Relaxed point defects in Ag2GaAlO4 (P-3m1)

Each is one defect in a periodic cell, named by the atoms that it adds and removes. Nearby atoms may have rearranged, and its site needn't be the most stable one. Unless it was free, the lattice is the bulk crystal's, which may come from another functional.

One interstitial Ga atom (Ag24Al12Ga13O48, charge +1), relaxed in r2SCAN:
97
Lattice="8.7933 5.0768 0 0 10.1537 0 0 0 12.3489" pbc="T T T"
Ga 4.393 2.537 0.02
Ga -0.001 5.081 0.02
Ga 2.93 5.078 0.018
Ga 4.398 7.614 0.02
Ga 5.861 10.155 0.018
O 7.412 4.283 0.88
O 8.791 6.669 0.876
O 1.379 9.358 0.885
O 2.898 1.675 1.022
O 4.403 4.23 1.05
O 2.927 6.779 1.049
O 5.892 6.752 1.021
O 4.386 9.306 1.049
O 7.333 9.302 1.049
O 8.792 11.884 1.022
O 1.457 4.224 1.05
O 5.864 11.857 1.051
Ga 8.788 5.082 2.025
Ag 2.86 1.653 3.139
Ag 4.293 4.179 3.142
Ag 1.472 4.346 3.142
Ag 3.027 6.705 3.143
Ag 5.933 6.728 3.14
Ag 4.5 9.256 3.143
Ag 7.32 9.423 3.142
Ag 5.765 11.782 3.142
Ag 8.792 11.927 3.139
Ag 0.001 2.085 3.273
Ag 6.988 4.034 3.271
Ag 1.802 9.113 3.266
O 2.922 1.687 5.242
O 1.46 4.24 5.236
O 4.387 4.221 5.236
O 2.941 6.766 5.239
O 5.868 6.764 5.245
O 4.403 9.297 5.239
O 7.33 9.318 5.237
O 5.85 11.843 5.236
O 8.792 11.853 5.242
O 7.311 4.221 5.349
O 8.791 6.785 5.35
O 1.48 9.297 5.344
Al 1.459 2.545 6.208
Al 4.382 2.53 6.189
Al 2.93 5.076 6.19
Al 5.856 5.068 6.208
Al 8.792 5.076 6.193
Al 1.474 7.614 6.207
Al 4.409 7.606 6.19
Al 7.331 7.622 6.208
Al 2.934 10.144 6.207
Al 5.861 10.153 6.19
Al 8.792 10.168 6.189
Al 7.317 12.691 6.208
O 2.921 3.387 7.122
O 5.822 3.361 7.145
O 1.471 5.928 7.122
O 4.397 5.912 7.124
O 7.312 5.93 7.126
O 0 8.444 7.125
O 2.968 8.439 7.146
O 5.87 8.464 7.123
O 8.792 8.505 7.145
O 1.479 11.006 7.125
O 4.394 10.99 7.122
O 7.319 11.005 7.122
Ag 1.504 0.869 9.152
Ag -0.001 3.4 9.237
Ag 2.935 3.395 9.23
Ag 5.847 3.376 9.237
Ag 1.469 5.913 9.23
Ag 4.383 5.923 9.231
Ag 7.287 5.945 9.152
Ag 2.943 8.454 9.237
Ag 5.854 8.471 9.23
Ag 4.407 11 9.23
Ag 7.32 10.989 9.231
Ag 8.792 13.492 9.153
O 1.538 0.887 11.206
O 7.257 5.964 11.205
O 0.001 8.382 11.207
O 0 3.391 11.34
O 2.941 3.395 11.342
O 5.857 3.382 11.341
O 1.468 5.91 11.341
O 4.382 5.927 11.341
O 2.935 8.46 11.34
O 5.851 8.472 11.341
O 4.41 11.005 11.342
O 7.325 10.987 11.342
Ga 0 0.003 11.802
Ga 1.479 2.553 12.324
Ga 5.843 5.083 12.324
Ga 1.47 7.598 12.325
Ga 7.313 7.63 12.323
Ga 2.95 10.159 12.325
Ga 7.322 12.675 12.325

One interstitial Ga atom (Ag24Al12Ga13O48, charge +2, atomic moments summing to 0.9 μB), loosely relaxed in r2SCAN:
97
Lattice="8.7933 5.0768 0 0 10.1537 0 0 0 12.3489" pbc="T T T"
O 0.06 1.656 0.971
O 2.861 1.656 0.973
O 1.462 4.196 0.991
O 4.391 4.217 1.029
O 7.355 4.249 0.991
O 0.008 6.779 1.03
O 2.916 6.779 1.03
O 5.872 6.775 1.028
O 4.363 9.326 0.991
O 7.326 9.294 1.028
O 1.461 9.384 0.974
O 5.845 11.853 1.03
Ga 1.458 0.85 2.035
Ag 1.465 4.158 3.101
Ag 4.494 4.299 3.12
Ag 7.39 4.267 3.102
Ag 2.939 6.645 3.122
Ag 5.746 6.819 3.122
Ag 4.336 9.342 3.102
Ag 7.225 9.382 3.122
Ag 8.783 11.727 3.12
Ag 5.973 11.9 3.122
Ag 8.434 6.976 3.258
Ag 1.471 8.904 3.253
Ag 3.283 12.042 3.253
O 1.467 4.22 5.204
O 4.402 4.229 5.206
O 0.004 6.766 5.206
O 2.93 6.765 5.207
O 5.863 6.772 5.209
O 4.391 9.311 5.205
O 7.326 9.305 5.209
O 5.865 11.849 5.207
O 7.338 14.389 5.204
O 8.79 6.771 5.294
O 1.468 9.3 5.292
O 2.939 11.848 5.292
Al 1.467 2.545 6.184
Al 0.002 5.078 6.159
Al 2.933 5.078 6.158
Al 5.862 5.075 6.158
Al 1.467 7.609 6.194
Al 4.401 7.613 6.16
Al 7.325 7.617 6.196
Al 2.94 10.148 6.185
Al 5.867 10.151 6.159
Al 4.403 12.694 6.194
Al 7.328 12.69 6.158
Al 8.789 15.226 6.185
O 0 3.406 7.104
O 2.936 3.405 7.102
O 1.467 5.921 7.092
O 4.398 5.921 7.09
O 7.31 5.913 7.104
O 2.951 8.447 7.104
O 5.863 8.461 7.095
O 1.468 10.998 7.11
O 4.419 10.99 7.103
O 7.33 11 7.09
O 5.865 13.538 7.092
O 8.778 13.524 7.103
Ag 1.465 0.846 9.165
Ag 2.946 3.397 9.187
Ag 5.871 3.39 9.2
Ag 1.464 5.911 9.201
Ag 4.395 5.923 9.206
Ag 7.308 5.931 9.188
Ag 2.932 8.441 9.189
Ag 5.851 8.467 9.202
Ag 8.776 8.473 9.188
Ag 4.413 11.008 9.188
Ag 7.326 10.999 9.206
Ag 8.79 13.517 9.187
O 1.463 0.846 11.251
O 2.968 3.391 11.292
O 5.881 3.397 11.315
O 1.463 5.898 11.315
O 4.394 5.923 11.331
O 7.299 5.955 11.292
O 0.012 8.425 11.292
O 2.914 8.424 11.294
O 5.838 8.474 11.314
O 8.75 8.468 11.292
O 4.419 11.032 11.294
O 7.325 11.001 11.331
Ga 1.462 2.6 12.156
Ga 8.738 5.048 12.158
Ga 2.98 10.124 12.16
Ga 4.426 2.558 12.31
Ga 2.933 5.081 12.344
Ga 5.854 5.08 12.344
Ga 1.462 7.578 12.31
Ga 4.395 7.61 12.345
Ga 7.292 7.635 12.31
Ga 5.866 10.156 12.345
Ga 8.786 10.158 12.344
Ga 7.324 12.687 12.344

One interstitial Al atom (Ag24Al13Ga12O48, charge +3), loosely relaxed in r2SCAN:
97
Lattice="8.7933 5.0768 0 0 10.1537 0 0 0 12.3489" pbc="T T T"
Ga 1.488 2.572 0.024
Ga 0.003 5.075 0.027
Ga 2.934 5.077 0.03
Ga 5.828 5.075 0.026
Ga 1.49 7.582 0.024
Ga 4.399 7.615 0.027
Ga 7.313 7.647 0.026
Ga 2.974 10.151 0.023
Ga 5.865 10.152 0.03
Ga 4.401 12.692 0.026
Ga 7.311 12.657 0.025
O 5.904 6.746 1.037
O 0.004 6.813 1.034
O 2.896 11.822 1.033
O 0.003 1.707 1.099
O 1.462 4.234 1.056
O 4.4 4.223 1.058
O 2.94 6.772 1.056
O 1.483 9.298 1.096
O 4.399 9.3 1.056
O 7.337 9.31 1.058
O 5.858 11.848 1.056
O 7.317 14.375 1.1
Al 0.004 10.152 1.363
Ag 2.928 1.691 3.153
Ag 4.36 4.219 3.163
Ag 7.205 4.161 3.246
Ag 1.473 4.268 3.161
Ag 2.959 6.743 3.162
Ag 5.863 6.767 3.156
Ag 8.792 6.909 3.245
Ag 1.589 9.236 3.244
Ag 4.433 9.296 3.162
Ag 7.319 9.344 3.163
Ag 5.833 11.82 3.162
Ag 8.792 11.849 3.154
O 2.928 1.696 5.253
O 1.459 4.233 5.259
O 4.39 4.231 5.26
O 7.319 4.231 5.285
O 2.925 6.771 5.259
O 5.853 6.772 5.254
O 8.786 6.773 5.285
O 1.461 9.308 5.283
O 4.39 9.309 5.259
O 7.322 9.309 5.259
O 5.855 11.847 5.259
O 8.787 11.844 5.253
Al 4.392 2.54 6.201
Al 1.466 2.553 6.196
Al 2.925 5.079 6.2
Al 5.84 5.078 6.198
Al 8.787 5.078 6.198
Al 1.467 7.603 6.195
Al 4.389 7.617 6.201
Al 7.314 7.63 6.198
Al 2.94 10.154 6.195
Al 5.856 10.155 6.2
Al 8.787 10.154 6.201
Al 7.313 12.68 6.197
O 1.462 0.848 7.109
O 2.927 3.384 7.146
O 1.458 5.923 7.147
O 4.39 5.926 7.146
O 7.319 5.925 7.112
O 2.924 8.464 7.148
O 5.854 8.462 7.146
O 8.787 8.461 7.15
O 4.391 11.003 7.147
O 7.324 11 7.147
O 8.788 13.537 7.11
O 5.857 3.386 7.15
Ag 7.139 6.031 9.139
Ag 0.001 8.242 9.135
Ag 1.654 11.107 9.134
Ag -0.001 3.37 9.248
Ag 2.978 3.424 9.242
Ag 5.874 3.391 9.248
Ag 1.474 5.864 9.24
Ag 4.338 5.944 9.243
Ag 2.919 8.468 9.245
Ag 5.814 8.5 9.242
Ag 7.318 10.939 9.243
Ag 4.453 11.021 9.24
Ga 0.001 0.001 10.822
O 2.949 3.387 11.346
O 1.465 5.91 11.344
O 4.393 5.931 11.347
O 7.271 5.957 11.289
O 0.005 8.391 11.286
O 5.854 8.462 11.347
O 1.529 11.033 11.285
O 4.409 11.009 11.343
O 7.335 10.985 11.347
O 0.004 3.336 11.365
O 2.895 8.483 11.362
O 5.907 13.56 11.365

One interstitial Al atom (Ag24Al13Ga12O48, charge +2, atomic moments summing to 0.9 μB), loosely relaxed in r2SCAN:
97
Lattice="8.7933 5.0768 0 0 10.1537 0 0 0 12.3489" pbc="T T T"
Ga 4.389 2.538 0.031
Ga 2.926 5.079 0.037
Ga 4.393 7.616 0.032
Ga 5.857 10.155 0.037
Ga 8.788 10.158 0.032
Ga 1.455 2.558 0.073
Ga 5.842 5.066 0.076
Ga 1.477 7.613 0.072
Ga 7.326 7.635 0.076
Ga 2.938 10.143 0.071
Ga 7.304 12.688 0.073
Al 8.785 5.079 0.492
O 2.908 1.685 1.039
O 5.871 6.762 1.043
O 8.787 11.866 1.04
O 1.456 4.242 1.057
O 4.382 4.223 1.059
O 7.328 4.235 1.138
O 2.934 6.769 1.058
O 8.788 6.762 1.138
O 1.451 9.314 1.136
O 4.396 9.302 1.057
O 7.325 9.32 1.059
O 5.845 11.845 1.057
Ag 0 1.719 3.218
Ag 2.935 1.695 3.16
Ag 1.467 4.24 3.172
Ag 4.387 4.228 3.173
Ag 7.303 4.216 3.218
Ag 2.936 6.763 3.171
Ag 5.856 6.772 3.162
Ag 1.486 9.295 3.216
Ag 4.404 9.305 3.171
Ag 7.325 9.316 3.173
Ag 5.855 11.839 3.172
Ag 8.792 11.84 3.161
O 0.006 1.702 5.273
O 1.474 4.226 5.281
O 4.401 4.233 5.281
O 0.005 6.74 5.263
O 2.931 6.765 5.279
O 5.844 6.781 5.262
O 1.48 9.3 5.272
O 4.402 9.311 5.279
O 7.329 9.304 5.281
O 5.871 11.842 5.281
O 2.959 11.858 5.264
O 7.322 14.376 5.273
Al 1.476 2.541 6.192
Al 0.005 5.065 6.212
Al 2.936 5.075 6.21
Al 5.86 5.078 6.191
Al 1.472 7.606 6.19
Al 4.393 7.618 6.211
Al 7.327 7.618 6.191
Al 0.005 10.152 6.196
Al 2.943 10.154 6.19
Al 5.867 10.152 6.21
Al 4.41 12.695 6.212
Al 7.332 12.683 6.192
O 7.326 5.925 7.083
O 0.006 8.451 7.085
O 1.479 11.002 7.086
O 0.005 3.372 7.164
O 2.944 3.382 7.168
O 1.467 5.913 7.167
O 4.398 5.928 7.166
O 2.927 8.465 7.162
O 5.859 8.46 7.166
O 4.407 11.005 7.168
O 7.337 10.991 7.168
O 5.877 13.542 7.164
Ag 6.969 6.131 9.13
Ag 0.006 8.063 9.134
Ag 1.808 11.192 9.136
Ag 3.02 3.448 9.257
Ag 5.919 3.42 9.261
Ag 1.472 5.805 9.255
Ag 4.284 5.969 9.257
Ag 8.79 8.394 9.261
Ag 2.874 8.493 9.259
Ag 5.763 8.535 9.257
Ag 7.315 10.889 9.258
Ag 4.499 11.052 9.255
Ga 8.779 5.081 10.324
O 2.917 3.373 11.347
O 1.453 5.937 11.347
O 4.377 11.001 11.346
O 7.329 11.014 11.348
O 5.89 3.406 11.371
O 4.406 5.924 11.351
O 5.865 8.45 11.35
O 8.787 8.423 11.371
O 2.892 8.482 11.37
O 1.343 0.78 11.458
O 7.439 5.856 11.467
O 8.787 13.675 11.46

O in place of one Ag atom (Ag23Al12Ga12O49, charge -1), loosely relaxed in r2SCAN:
96
Lattice="8.7933 5.0768 0 0 10.1537 0 0 0 12.3489" pbc="T T T"
Ga 1.439 2.524 0.02
Ga 8.792 5.109 0.02
Ga 7.353 7.6 0.019
O 0 1.694 0.971
O 1.462 4.241 1.011
O 4.394 4.231 1.013
O 7.318 4.23 1.013
O -0.001 6.773 1.014
O 2.93 6.77 1.013
O 5.855 6.763 1.01
O 1.474 9.307 1.009
O 4.398 9.307 1.013
O 7.33 9.317 1.009
O 2.937 11.84 1.01
O 5.862 11.848 1.013
Ag 2.836 1.694 3.116
Ag 1.416 4.147 3.116
Ag 4.398 4.232 3.117
Ag 7.377 4.319 3.118
Ag 2.93 6.768 3.118
Ag 5.959 6.77 3.117
Ag 7.375 9.227 3.116
Ag 4.397 9.309 3.117
Ag 1.418 9.392 3.115
Ag 8.792 11.848 3.117
Ag 5.863 11.852 3.117
O 8.787 6.763 3.71
O 2.93 1.699 5.241
O 1.469 4.227 5.24
O 4.398 4.233 5.235
O 2.929 6.769 5.236
O 5.86 6.776 5.242
O 8.792 6.767 5.227
O 1.459 9.303 5.24
O 4.391 9.309 5.235
O 7.32 9.305 5.241
O 5.861 11.846 5.235
O 8.791 11.843 5.235
O 7.331 14.382 5.242
Al 4.401 2.54 6.166
Al 1.496 2.556 6.172
Al 2.933 5.082 6.166
Al 5.865 5.081 6.16
Al 1.465 7.611 6.166
Al 4.39 7.616 6.166
Al 7.294 7.634 6.174
Al -0.001 10.116 6.174
Al 8.791 10.148 6.16
Al 2.923 10.155 6.16
Al 5.856 10.158 6.166
Al 7.323 12.687 6.166
O 1.445 0.858 7.096
O 2.94 3.391 7.118
O 5.864 3.388 7.112
O 1.462 5.918 7.111
O 4.399 5.924 7.113
O 7.347 5.934 7.096
O 8.792 8.438 7.095
O 2.926 8.464 7.113
O 5.851 8.468 7.12
O 4.39 11.001 7.111
O 7.326 10.996 7.112
O 8.79 13.527 7.12
Ag 1.465 0.847 9.205
Ag 2.929 3.384 9.229
Ag 5.86 3.385 9.218
Ag 1.464 5.924 9.217
Ag 4.395 5.923 9.218
Ag 7.326 5.923 9.205
Ag 2.931 8.462 9.218
Ag 5.862 8.461 9.23
Ag 8.792 8.462 9.204
Ag 4.396 10.999 9.217
Ag 7.327 11.001 9.217
Ag 8.792 13.54 9.23
O 0.001 3.409 11.289
O 2.921 3.379 11.322
O 5.854 3.38 11.311
O 1.467 5.933 11.311
O 4.389 5.918 11.31
O 7.308 5.911 11.288
O 0.001 8.475 11.322
O 2.94 8.456 11.311
O 5.874 8.455 11.322
O 1.486 10.988 11.289
O 4.407 10.996 11.31
O 7.327 11.012 11.31
Ga 4.391 2.535 12.346
Ga -0.001 5.079 12.336
Ga 2.925 5.074 12.346
Ga 5.862 5.077 12.337
Ga 1.465 7.623 12.347
Ga 4.403 7.612 12.347
Ga 2.933 10.154 12.336
Ga 5.868 10.151 12.346
Ga 7.328 12.701 12.347

O in place of one Ga atom (Ag24Al12Ga11O49, charge +1), loosely relaxed in r2SCAN:
96
Lattice="8.7933 5.0768 0 0 10.1537 0 0 0 12.3489" pbc="T T T"
Ga 2.889 5.055 0.016
Ga 1.429 7.634 0.034
Ga 4.355 7.625 0.018
Ga 5.832 10.125 0.016
Ga 8.786 10.106 0.023
Ga 4.38 12.681 0.026
O 8.466 4.909 0.33
O 1.448 4.181 1.041
O 4.447 4.239 1.015
O 7.456 4.339 1.016
O 2.919 6.729 1.043
O 5.847 6.722 1.005
O 4.384 9.307 1.042
O 7.301 9.281 1.029
O 8.743 11.841 1.039
O 5.9 11.882 1.029
O 8.733 6.796 1.116
O 2.926 11.841 1.059
O 1.58 9.207 1.175
Ag 2.943 1.701 3.142
Ag 1.473 4.227 3.13
Ag 4.44 4.24 3.116
Ag 0.002 6.773 3.135
Ag 2.938 6.754 3.134
Ag 5.865 6.769 3.11
Ag 4.412 9.324 3.133
Ag 7.321 9.314 3.122
Ag 5.892 11.887 3.126
Ag 0.016 1.771 3.156
Ag 1.564 9.276 3.19
Ag 7.449 14.442 3.157
O 0.011 1.696 5.241
O 2.933 1.697 5.244
O 1.471 4.237 5.232
O 4.402 4.234 5.223
O 0.009 6.782 5.24
O 2.935 6.777 5.236
O 5.872 6.777 5.221
O 4.403 9.317 5.237
O 7.333 9.318 5.227
O 5.868 11.857 5.225
O 7.337 4.237 5.25
O 1.471 9.317 5.26
Al 0.009 0.007 6.196
Al 1.473 2.546 6.189
Al 4.401 2.546 6.179
Al 0.009 5.085 6.177
Al 2.935 5.082 6.176
Al 5.864 5.082 6.165
Al 1.473 7.619 6.196
Al 4.402 7.625 6.174
Al 7.333 7.627 6.17
Al 2.941 10.162 6.199
Al 5.865 10.161 6.176
Al 7.334 12.7 6.182
O 1.468 0.856 7.13
O 0.003 3.393 7.12
O 2.939 3.395 7.122
O 5.866 3.391 7.117
O 1.471 5.928 7.125
O 4.406 5.93 7.101
O 7.331 5.934 7.106
O 0.005 8.47 7.131
O 2.941 8.467 7.129
O 5.87 8.466 7.117
O 4.41 11.011 7.125
O 7.332 11.006 7.109
Ag 1.461 0.848 9.235
Ag 0.001 3.367 9.228
Ag 2.933 3.379 9.238
Ag 1.448 5.917 9.247
Ag 4.36 5.929 9.199
Ag 7.25 5.963 9.176
Ag 2.915 8.466 9.241
Ag 5.838 8.466 9.23
Ag 4.388 11.008 9.245
Ag 7.324 10.981 9.207
Ag 5.865 13.536 9.222
Ag 8.784 13.543 9.238
O 7.154 5.99 11.187
O 2.948 3.398 11.342
O 4.303 5.94 11.295
O 2.894 8.45 11.344
O 8.775 8.423 11.332
O 5.821 8.453 11.33
O 7.311 10.923 11.305
O 4.426 11.007 11.349
O 1.592 11.055 11.27
O 8.77 13.412 11.289
O 5.903 13.553 11.34
O 1.426 5.902 11.356
Ga 5.776 5.129 12.199
Ga 7.333 12.594 12.233
Ga 1.438 2.446 12.313
Ga 7.313 7.561 12.311
Ga 2.852 10.153 12.336

O in place of one Ga atom (Ag24Al12Ga11O49, charge -1), loosely relaxed in r2SCAN:
96
Lattice="8.7933 5.0768 0 0 10.1537 0 0 0 12.3489" pbc="T T T"
Ga 4.401 2.542 0.019
Ga 2.927 5.067 0.006
Ga 4.373 7.624 0.007
Ga 8.789 10.129 0.007
Ga 5.85 10.155 0.007
O 2.928 1.692 1.05
O 1.469 4.203 1.026
O 4.464 4.251 1.013
O 8.696 5.024 0.984
O 2.913 6.753 1.015
O 5.842 6.76 1.02
O 4.372 9.325 1.026
O 7.305 9.306 1.015
O 8.773 11.834 1.019
O 5.912 11.895 1.013
O 7.432 4.293 1.098
O 8.728 6.941 1.119
O 1.576 9.165 1.12
Ag 2.925 1.69 3.133
Ag 1.467 4.23 3.116
Ag 4.396 4.235 3.111
Ag 2.924 6.762 3.108
Ag 5.855 6.768 3.111
Ag 4.394 9.311 3.116
Ag 7.317 9.308 3.108
Ag 5.865 11.844 3.11
Ag 8.788 11.844 3.109
Ag 7.293 4.212 3.201
Ag 8.787 6.81 3.176
Ag 1.497 9.283 3.176
O 2.924 1.689 5.243
O 1.463 4.226 5.227
O 4.392 4.227 5.226
O 2.925 6.769 5.222
O 5.861 6.765 5.227
O 4.39 9.309 5.227
O 7.324 9.303 5.222
O 5.856 11.844 5.225
O 8.789 11.848 5.227
O -0.001 1.683 5.256
O 7.322 4.228 5.269
O 1.457 9.313 5.256
Al 1.462 2.538 6.188
Al 4.392 2.536 6.174
Al 2.925 5.075 6.165
Al 5.854 5.075 6.182
Al 8.792 5.076 6.203
Al 1.463 7.613 6.176
Al 4.392 7.615 6.163
Al 7.323 7.615 6.177
Al 2.928 10.152 6.188
Al 5.857 10.151 6.165
Al 8.79 10.151 6.162
Al 7.322 12.687 6.181
O 1.463 0.845 7.131
O 2.927 3.387 7.111
O 5.849 3.377 7.114
O 1.461 5.922 7.102
O 4.391 5.922 7.098
O 7.321 5.924 7.117
O 2.933 8.455 7.111
O 5.858 8.459 7.103
O 8.788 8.467 7.109
O 4.396 10.997 7.112
O 7.323 10.996 7.096
O 8.79 13.532 7.116
Ag 1.463 0.845 9.244
Ag 2.933 3.382 9.237
Ag 5.872 3.39 9.226
Ag 1.454 5.913 9.223
Ag 4.38 5.929 9.208
Ag 7.322 5.926 9.214
Ag 8.79 8.448 9.222
Ag -0.001 8.454 9.214
Ag 2.918 8.465 9.223
Ag 5.847 8.457 9.224
Ag 4.393 11.003 9.238
Ag 7.323 10.981 9.207
O 7.189 6.007 11.234
O 0.002 8.301 11.234
O 1.579 0.911 11.273
O 2.958 3.396 11.341
O 1.462 5.875 11.322
O 4.341 5.939 11.301
O 2.922 8.46 11.318
O 5.819 8.482 11.323
O 8.788 8.455 11.318
O 7.312 10.941 11.3
O 4.419 11.018 11.342
O 5.89 13.553 11.34
Ga 5.873 5.136 12.224
Ga 7.383 12.667 12.221
Ga 1.443 2.472 12.307
Ga 1.42 7.62 12.28
Ga 7.309 7.576 12.28
Ga 2.861 10.166 12.309

O in place of one Ga atom (Ag24Al12Ga11O49, charge -3), loosely relaxed in r2SCAN:
96
Lattice="8.7933 5.0768 0 0 10.1537 0 0 0 12.3489" pbc="T T T"
Ga 7.35 7.493 0.021
Ga 1.379 7.685 0.014
O 4.308 4.202 0.971
O 1.447 4.258 0.996
O 2.908 6.72 0.994
O 5.801 6.725 1.014
O 4.405 9.274 0.997
O 7.273 9.309 0.998
O 2.917 11.834 1.019
O 5.799 11.783 0.97
O 8.729 11.816 1.015
O 0.014 1.99 1.139
O 1.705 9.168 1.128
O 6.843 14.09 1.054
O 8.002 4.73 1.491
Ag 2.957 1.71 3.097
Ag 0.059 1.781 3.148
Ag 4.452 4.248 3.062
Ag 1.49 4.262 3.08
Ag 0.004 6.817 3.099
Ag 2.953 6.78 3.08
Ag 5.903 6.76 3.099
Ag 1.554 9.319 3.139
Ag 4.429 9.314 3.079
Ag 7.346 9.328 3.083
Ag 5.898 11.887 3.061
Ag 7.544 4.377 3.392
O 2.964 1.714 5.224
O 1.504 4.257 5.214
O 4.444 4.257 5.211
O 0.038 6.806 5.239
O 2.972 6.796 5.217
O 5.913 6.787 5.242
O 4.437 9.329 5.212
O 7.37 9.331 5.219
O 5.907 11.876 5.209
O 0.04 1.707 5.275
O 1.497 9.338 5.27
O 7.354 14.397 5.383
Al 4.432 2.56 6.143
Al 2.969 5.101 6.143
Al 5.9 10.176 6.143
Al 0.047 0.028 6.246
Al 1.504 2.564 6.17
Al 0.045 5.104 6.153
Al 5.891 5.104 6.205
Al 1.509 7.641 6.177
Al 4.442 7.642 6.152
Al 7.371 7.642 6.18
Al 2.971 10.176 6.168
Al 7.365 12.704 6.204
O 1.518 0.876 7.134
O 0.043 3.428 7.104
O 2.968 3.413 7.085
O 5.864 3.386 7.116
O 1.511 5.944 7.097
O 4.428 5.945 7.092
O 2.989 8.479 7.101
O 5.901 8.493 7.099
O 4.439 11.019 7.084
O 7.361 11.018 7.091
O 7.363 5.969 7.157
O 0.059 8.469 7.154
Ag 0.006 3.386 9.22
Ag 2.926 3.386 9.212
Ag 1.464 5.933 9.226
Ag 4.396 5.928 9.204
Ag 2.936 8.464 9.217
Ag 5.871 8.452 9.229
Ag 1.484 11.009 9.247
Ag 4.396 10.992 9.213
Ag 7.332 10.992 9.204
Ag 5.848 13.528 9.193
Ag 7.338 5.925 9.267
Ag 0.009 8.465 9.26
O 5.771 13.478 11.239
O 2.881 3.374 11.296
O 1.417 5.909 11.31
O 4.321 5.902 11.281
O 7.174 5.941 11.281
O 2.909 8.423 11.285
O 5.832 8.42 11.312
O 8.752 8.453 11.288
O 7.278 10.936 11.281
O 1.548 11.045 11.259
O 4.365 10.954 11.297
O 8.743 13.389 11.272
Ga 5.821 5.065 12.239
Ga 7.311 12.656 12.228
Ga 1.396 2.451 12.326
Ga 2.87 5.061 12.318
Ga 4.354 7.595 12.338
Ga 2.817 10.129 12.327
Ga 5.819 10.104 12.319
Ga 8.756 10.119 12.341
Ga 4.34 12.655 12.32

O in place of one Ga atom (Ag24Al12Ga11O49, charge -2, atomic moments summing to 0.9 μB), loosely relaxed in r2SCAN:
96
Lattice="8.7933 5.0768 0 0 10.1537 0 0 0 12.3489" pbc="T T T"
O 2.959 1.711 1.039
O 4.435 4.245 0.99
O 1.498 4.261 1.01
O 2.957 6.744 1.006
O 5.863 6.759 1.023
O 4.437 9.323 1.011
O 7.319 9.346 1.006
O 5.893 11.874 0.991
O 8.784 11.853 1.02
O 0.009 2.005 1.149
O 7.167 4.137 1.126
O 8.433 4.88 1.135
O 1.737 9.162 1.149
Ag 2.924 1.69 3.118
Ag 1.46 4.227 3.096
Ag 4.378 4.235 3.089
Ag 2.924 6.773 3.093
Ag 5.859 6.765 3.107
Ag 4.39 9.306 3.097
Ag 7.327 9.3 3.093
Ag 5.856 11.827 3.089
Ag 8.788 11.845 3.106
Ag 8.792 6.785 3.161
Ag 1.478 9.3 3.161
Ag 7.253 14.339 3.242
O 2.918 1.685 5.235
O 1.456 4.224 5.222
O 4.39 4.226 5.223
O 2.921 6.769 5.221
O 5.86 6.76 5.228
O 4.386 9.304 5.223
O 7.322 9.299 5.22
O 5.854 11.843 5.222
O 8.784 11.849 5.228
O 7.323 4.228 5.3
O 8.785 6.752 5.261
O 1.447 9.309 5.261
Al 1.459 2.533 6.18
Al 4.385 2.532 6.164
Al 2.921 5.073 6.157
Al 5.85 5.076 6.188
Al 8.79 5.075 6.215
Al 1.457 7.61 6.176
Al 4.39 7.612 6.159
Al 7.319 7.611 6.176
Al 5.853 10.147 6.157
Al 2.922 10.151 6.18
Al 8.787 10.151 6.158
Al 7.321 12.682 6.188
O 1.462 0.845 7.135
O 2.922 3.385 7.103
O 5.839 3.371 7.108
O 1.459 5.917 7.101
O 4.384 5.919 7.095
O 7.316 5.926 7.133
O 2.931 8.453 7.103
O 5.853 8.459 7.102
O 8.786 8.466 7.103
O 4.393 10.993 7.103
O 7.318 10.991 7.094
O 8.79 13.527 7.133
Ag 0.001 3.379 9.219
Ag 2.929 3.383 9.228
Ag 5.864 3.385 9.213
Ag 1.457 5.924 9.227
Ag 4.386 5.929 9.205
Ag 7.327 5.927 9.242
Ag 0.003 8.46 9.243
Ag 2.926 8.466 9.22
Ag 5.858 8.455 9.228
Ag 4.393 10.999 9.229
Ag 7.327 10.987 9.204
Ag 1.469 0.849 9.255
O 1.593 0.92 11.277
O 0.012 3.403 11.299
O 2.952 3.403 11.32
O 5.871 3.389 11.299
O 1.473 5.919 11.318
O 4.364 5.942 11.287
O 7.209 5.998 11.263
O 0.006 8.323 11.264
O 2.954 8.463 11.298
O 5.862 8.47 11.318
O 4.422 11.009 11.32
O 7.327 10.961 11.287
Ga 5.874 5.122 12.232
Ga 7.373 12.68 12.231
Ga 1.444 2.481 12.33
Ga 4.4 2.542 12.341
Ga 0.013 5.072 12.346
Ga 2.934 5.083 12.332
Ga 4.399 7.63 12.347
Ga 7.37 7.564 12.329
Ga 1.442 7.68 12.33
Ga 2.868 10.164 12.331
Ga 5.868 10.154 12.333
